Relaxed structures: P4/nmm ZrSiSe(001) on P6/mmm NbB2(0001)

9 cells of ZrSiSe(001) on 14 of NbB2(0001), with [100] along [01-10]; the film is strained by +3.9% and −4.5% in the plane and +0.9% along its normal. The learned potential PET-MAD placed the film on the substrate, for up to three pairs of terminations. DFT then relaxed up to 6 Å on each side of the interface, with the rest of the substrate held and the rest of the film rigid, and the same atoms of each slab alone.

The interface (112 B, 56 Nb, 36 Se, 36 Si and 36 Zr atoms), relaxed in r2SCAN+rVV10:
276
Lattice="-9.2947 -5.3663 0 3.0982 -10.7326 0 0 0 43.2" pbc="T T F"
B -6.197 -14.313 7.209
B -6.198 -12.526 7.21
B -3.1 -12.526 7.21
B -4.648 -11.63 7.209
B -1.55 -11.63 7.209
B -7.747 -9.843 7.21
B -4.649 -9.843 7.21
B -1.551 -9.843 7.21
B 1.547 -9.843 7.21
B -6.197 -8.947 7.209
B -3.099 -8.947 7.209
B -0.001 -8.947 7.209
B -6.198 -7.16 7.21
B -3.1 -7.16 7.21
B -0.002 -7.16 7.21
B -7.746 -6.264 7.209
B -4.648 -6.264 7.209
B -1.55 -6.264 7.209
B 1.548 -6.264 7.209
B -7.747 -4.476 7.21
B -4.649 -4.476 7.21
B -1.551 -4.476 7.21
B -6.197 -3.581 7.209
B -3.099 -3.581 7.209
B -0.001 -3.581 7.209
B -3.1 -1.793 7.21
B -0.002 -1.793 7.21
B -1.55 -0.898 7.209
Nb -4.649 -13.419 8.841
Nb -6.198 -10.736 8.841
Nb -3.099 -10.736 8.841
Nb -0.001 -10.736 8.841
Nb -7.747 -8.053 8.841
Nb -4.649 -8.053 8.841
Nb -1.55 -8.053 8.841
Nb 1.548 -8.053 8.841
Nb -6.198 -5.37 8.841
Nb -3.1 -5.37 8.841
Nb -0.001 -5.37 8.841
Nb -4.649 -2.687 8.841
Nb -1.55 -2.687 8.841
Nb -0.001 -0.004 8.841
B -6.197 -14.312 10.513
B -6.197 -12.523 10.513
B -3.099 -12.523 10.513
B -4.648 -11.629 10.513
B -1.549 -11.629 10.513
B -7.747 -9.84 10.513
B -4.648 -9.84 10.513
B -1.55 -9.84 10.513
B 1.548 -9.84 10.513
B -6.197 -8.946 10.513
B -3.099 -8.946 10.513
B 0 -8.946 10.513
B -6.197 -7.157 10.513
B -3.099 -7.157 10.513
B -0.001 -7.157 10.513
B -7.746 -6.263 10.513
B -4.648 -6.263 10.513
B -1.549 -6.263 10.513
B 1.549 -6.263 10.513
B -7.747 -4.473 10.513
B -4.648 -4.473 10.513
B -1.55 -4.473 10.513
B -6.197 -3.58 10.513
B -3.098 -3.58 10.513
B 0 -3.58 10.513
B -3.099 -1.79 10.513
B -0.001 -1.79 10.513
B -1.549 -0.896 10.513
Nb -4.647 -13.416 12.172
Nb -6.197 -10.733 12.172
Nb -3.098 -10.733 12.172
Nb 0 -10.733 12.172
Nb -7.746 -8.05 12.172
Nb -4.647 -8.05 12.172
Nb -1.549 -8.05 12.172
Nb 1.549 -8.05 12.172
Nb -6.197 -5.366 12.172
Nb -3.098 -5.366 12.172
Nb 0 -5.366 12.172
Nb -4.647 -2.683 12.172
Nb -1.549 -2.683 12.172
Nb 0 0 12.172
B -6.197 -14.31 13.832
B -6.196 -12.521 13.832
B -3.098 -12.521 13.832
B -4.647 -11.627 13.832
B -1.549 -11.627 13.832
B -7.746 -9.838 13.832
B -4.647 -9.838 13.832
B -1.549 -9.838 13.832
B 1.549 -9.838 13.832
B -6.197 -8.944 13.832
B -3.098 -8.944 13.832
B 0 -8.944 13.832
B -6.197 -7.155 13.832
B -3.098 -7.155 13.832
B 0 -7.155 13.832
B -7.746 -6.261 13.832
B -4.647 -6.261 13.832
B -1.549 -6.261 13.832
B 1.549 -6.261 13.832
B -7.746 -4.472 13.832
B -4.647 -4.472 13.832
B -1.549 -4.472 13.832
B -6.197 -3.578 13.832
B -3.098 -3.578 13.832
B 0 -3.578 13.832
B -3.098 -1.789 13.832
B 0 -1.789 13.832
B -1.549 -0.894 13.832
Nb -4.648 -13.415 15.461
Nb -1.547 -13.408 15.478
Nb -6.192 -10.738 15.465
Nb -3.095 -10.727 15.485
Nb 0 -10.732 15.497
Nb -7.748 -8.053 15.474
Nb -1.547 -8.056 15.488
Nb 1.547 -8.057 15.479
Nb -4.644 -8.044 15.475
Nb -6.2 -5.361 15.466
Nb -3.094 -5.363 15.48
Nb -0.004 -5.37 15.479
Nb -1.552 -2.677 15.488
Nb -0.003 -0.005 15.485
B -7.743 -9.852 17.139
B -6.185 -8.957 17.134
B -6.206 -7.141 17.136
B -4.65 -6.247 17.142
B -4.66 -15.201 17.16
B -6.202 -14.319 17.18
B -3.098 -14.297 17.159
B -6.2 -12.534 17.164
B -3.095 -12.511 17.176
B 0.011 -12.512 17.195
B -4.638 -11.629 17.164
B -1.547 -11.615 17.168
B -4.647 -9.829 17.165
B -1.549 -9.835 17.203
B 1.548 -9.848 17.171
B -0.009 -8.953 17.199
B -3.103 -8.94 17.16
B -3.104 -7.157 17.16
B -0.007 -7.177 17.152
B -7.744 -6.27 17.16
B -1.552 -6.266 17.158
B 1.551 -6.27 17.154
B -4.649 -4.464 17.153
B -1.549 -4.469 17.155
B -3.091 -3.556 17.152
B 0.005 -3.575 17.156
B 0.004 -1.793 17.158
B -1.547 -0.897 17.201
Nb 0 -5.399 18.634
Nb -3.099 -5.331 18.643
Nb -4.647 -13.415 18.671
Nb -1.539 -13.393 18.682
Nb -6.198 -10.745 18.664
Nb -3.102 -10.704 18.733
Nb -7.718 -8.086 18.656
Nb 1.532 -8.067 18.702
Nb -4.675 -8.013 18.662
Nb -6.199 -5.348 18.665
Nb -1.516 -2.719 18.747
Nb 0.01 -0.031 18.727
Nb 0.003 -10.736 18.786
Nb -1.583 -8.019 18.753
Se -1.613 -11.71 20.816
Se 1.658 -9.794 20.82
Se -3.516 -8.757 20.864
Se -0.347 -6.854 20.855
Se -2.654 -3.92 20.88
Se 0.469 -2.017 20.881
Se -6.69 -10.43 21.121
Se -5.63 -5.719 21.099
Se -4.615 -13.437 21.185
Zr -0.971 -9.275 21.996
Zr -3.04 -6.319 22.039
Zr 0.013 -4.458 22.044
Zr -2.07 -1.496 22
Zr -4.129 -11.048 22.107
Zr -6.168 -8.07 22.105
Zr 2.136 -7.47 22.11
Zr -8.199 -5.094 22.104
Zr -5.165 -3.309 22.105
Si -6.169 -14.338 24.208
Si -3.06 -12.537 24.206
Si -5.651 -11.941 24.244
Si 0.03 -10.753 24.152
Si -2.53 -10.156 24.182
Si -5.127 -9.556 24.2
Si -7.739 -8.958 24.202
Si 0.541 -8.37 24.181
Si -2.014 -7.779 24.161
Si -4.591 -7.183 24.197
Si -7.201 -6.585 24.199
Si 1.05 -5.977 24.188
Si -1.516 -5.388 24.177
Si -4.082 -4.799 24.186
Si -6.675 -4.202 24.241
Si -1.02 -2.996 24.164
Si -3.576 -2.405 24.182
Si -0.505 -0.618 24.182
Zr -4.615 -13.437 26.348
Zr -1.517 -11.648 26.348
Zr -6.681 -10.456 26.348
Zr 1.581 -9.86 26.348
Zr -3.582 -8.667 26.348
Zr -0.484 -6.878 26.348
Zr -5.648 -5.686 26.348
Zr -2.55 -3.897 26.348
Zr 0.549 -2.108 26.348
Se -4.099 -11.052 27.406
Se -1.001 -9.263 27.406
Se -6.165 -8.07 27.406
Se 2.097 -7.474 27.406
Se -3.067 -6.282 27.406
Se -8.23 -5.089 27.406
Se 0.032 -4.493 27.406
Se -5.132 -3.3 27.406
Se -2.034 -1.512 27.406
Se -4.615 -13.44 29.594
Se -1.517 -11.651 29.594
Se -6.681 -10.459 29.594
Se 1.581 -9.863 29.594
Se -3.582 -8.67 29.594
Se -0.484 -6.881 29.594
Se -5.648 -5.689 29.594
Se -2.55 -3.9 29.594
Se 0.549 -2.111 29.594
Zr -4.098 -11.056 30.653
Zr -1 -9.267 30.653
Zr -6.164 -8.074 30.653
Zr 2.098 -7.478 30.653
Zr -3.066 -6.285 30.653
Zr -8.229 -5.093 30.653
Zr 0.033 -4.497 30.653
Zr -5.131 -3.304 30.653
Zr -2.033 -1.515 30.653
Si -6.166 -14.335 32.8
Si -3.068 -12.546 32.8
Si -5.647 -11.949 32.807
Si 0.03 -10.757 32.8
Si -2.549 -10.161 32.807
Si -5.133 -9.565 32.8
Si -7.713 -8.968 32.807
Si 0.549 -8.372 32.807
Si -2.035 -7.776 32.8
Si -4.615 -7.179 32.807
Si -7.199 -6.583 32.8
Si 1.063 -5.987 32.8
Si -1.516 -5.391 32.807
Si -4.101 -4.795 32.8
Si -6.68 -4.198 32.807
Si -1.002 -3.006 32.8
Si -3.582 -2.409 32.807
Si -0.484 -0.62 32.807
Zr -4.615 -13.439 34.947
Zr -1.517 -11.65 34.947
Zr -6.681 -10.457 34.947
Zr 1.581 -9.861 34.947
Zr -3.583 -8.669 34.947
Zr -0.484 -6.88 34.947
Zr -5.648 -5.687 34.947
Zr -2.55 -3.899 34.947
Zr 0.548 -2.11 34.947
Se -4.1 -11.054 36.103
Se -1.002 -9.265 36.103
Se -6.166 -8.072 36.103
Se 2.096 -7.476 36.103
Se -3.068 -6.284 36.103
Se -8.231 -5.091 36.103
Se 0.031 -4.495 36.103
Se -5.133 -3.302 36.103
Se -2.035 -1.514 36.103

The strained slab of P4/nmm ZrSiSe(001) alone (36 Se, 36 Si and 36 Zr atoms), relaxed in r2SCAN+rVV10:
108
Lattice="-9.2947 -5.3663 0 3.0982 -10.7326 0 0 0 28.8" pbc="T T F"
Se -4.614 -13.434 6.799
Se -1.516 -11.645 6.798
Se -6.679 -10.452 6.798
Se 1.583 -9.856 6.798
Se -3.581 -8.664 6.798
Se -0.483 -6.875 6.799
Se -5.647 -5.682 6.798
Se -2.549 -3.894 6.798
Se 0.549 -2.105 6.799
Zr -4.096 -11.049 7.953
Zr -0.998 -9.26 7.954
Zr -6.161 -8.067 7.954
Zr 2.1 -7.471 7.953
Zr -3.064 -6.279 7.954
Zr -8.228 -5.086 7.953
Zr 0.035 -4.49 7.954
Zr -5.129 -3.297 7.953
Zr -2.03 -1.509 7.953
Si -6.162 -14.329 10.094
Si -3.064 -12.54 10.093
Si -5.646 -11.945 10.1
Si 0.035 -10.752 10.093
Si -2.547 -10.156 10.1
Si -5.129 -9.559 10.093
Si -7.711 -8.964 10.1
Si 0.551 -8.368 10.1
Si -2.031 -7.771 10.093
Si -4.613 -7.175 10.1
Si -7.195 -6.578 10.093
Si 1.067 -5.982 10.093
Si -1.515 -5.387 10.1
Si -4.097 -4.789 10.093
Si -6.679 -4.194 10.1
Si -0.998 -3.001 10.094
Si -3.58 -2.405 10.1
Si -0.482 -0.616 10.1
Zr -4.612 -13.436 12.247
Zr -1.513 -11.647 12.247
Zr -6.677 -10.455 12.247
Zr 1.585 -9.859 12.247
Zr -3.579 -8.666 12.247
Zr -0.481 -6.877 12.247
Zr -5.644 -5.685 12.247
Zr -2.546 -3.896 12.247
Zr 0.552 -2.107 12.247
Se -4.096 -11.051 13.306
Se -0.998 -9.262 13.306
Se -6.162 -8.069 13.306
Se 2.1 -7.473 13.306
Se -3.063 -6.281 13.306
Se -8.227 -5.088 13.306
Se 0.035 -4.492 13.306
Se -5.129 -3.299 13.306
Se -2.031 -1.51 13.306
Se -4.612 -13.439 15.493
Se -1.513 -11.65 15.493
Se -6.677 -10.458 15.493
Se 1.585 -9.862 15.493
Se -3.579 -8.669 15.493
Se -0.481 -6.88 15.493
Se -5.644 -5.688 15.493
Se -2.546 -3.899 15.493
Se 0.552 -2.11 15.493
Zr -4.095 -11.055 16.552
Zr -0.997 -9.266 16.552
Zr -6.16 -8.073 16.552
Zr 2.102 -7.477 16.552
Zr -3.062 -6.284 16.552
Zr -8.226 -5.092 16.552
Zr 0.036 -4.496 16.552
Zr -5.128 -3.303 16.552
Zr -2.03 -1.514 16.552
Si -6.163 -14.334 18.699
Si -3.064 -12.545 18.699
Si -5.644 -11.948 18.706
Si 0.034 -10.756 18.699
Si -2.546 -10.16 18.706
Si -5.13 -9.564 18.699
Si -7.71 -8.967 18.706
Si 0.553 -8.371 18.706
Si -2.032 -7.775 18.699
Si -4.611 -7.178 18.706
Si -7.195 -6.582 18.699
Si 1.067 -5.986 18.699
Si -1.513 -5.39 18.706
Si -4.097 -4.794 18.699
Si -6.677 -4.197 18.706
Si -0.999 -3.005 18.699
Si -3.579 -2.408 18.706
Si -0.48 -0.619 18.706
Zr -4.612 -13.438 20.847
Zr -1.514 -11.649 20.847
Zr -6.677 -10.456 20.847
Zr 1.585 -9.86 20.847
Zr -3.579 -8.668 20.847
Zr -0.481 -6.879 20.847
Zr -5.645 -5.686 20.847
Zr -2.546 -3.898 20.847
Zr 0.552 -2.109 20.847
Se -4.097 -11.053 22.002
Se -0.999 -9.264 22.002
Se -6.162 -8.071 22.002
Se 2.099 -7.475 22.002
Se -3.064 -6.283 22.002
Se -8.228 -5.09 22.002
Se 0.034 -4.494 22.002
Se -5.13 -3.301 22.002
Se -2.031 -1.513 22.002
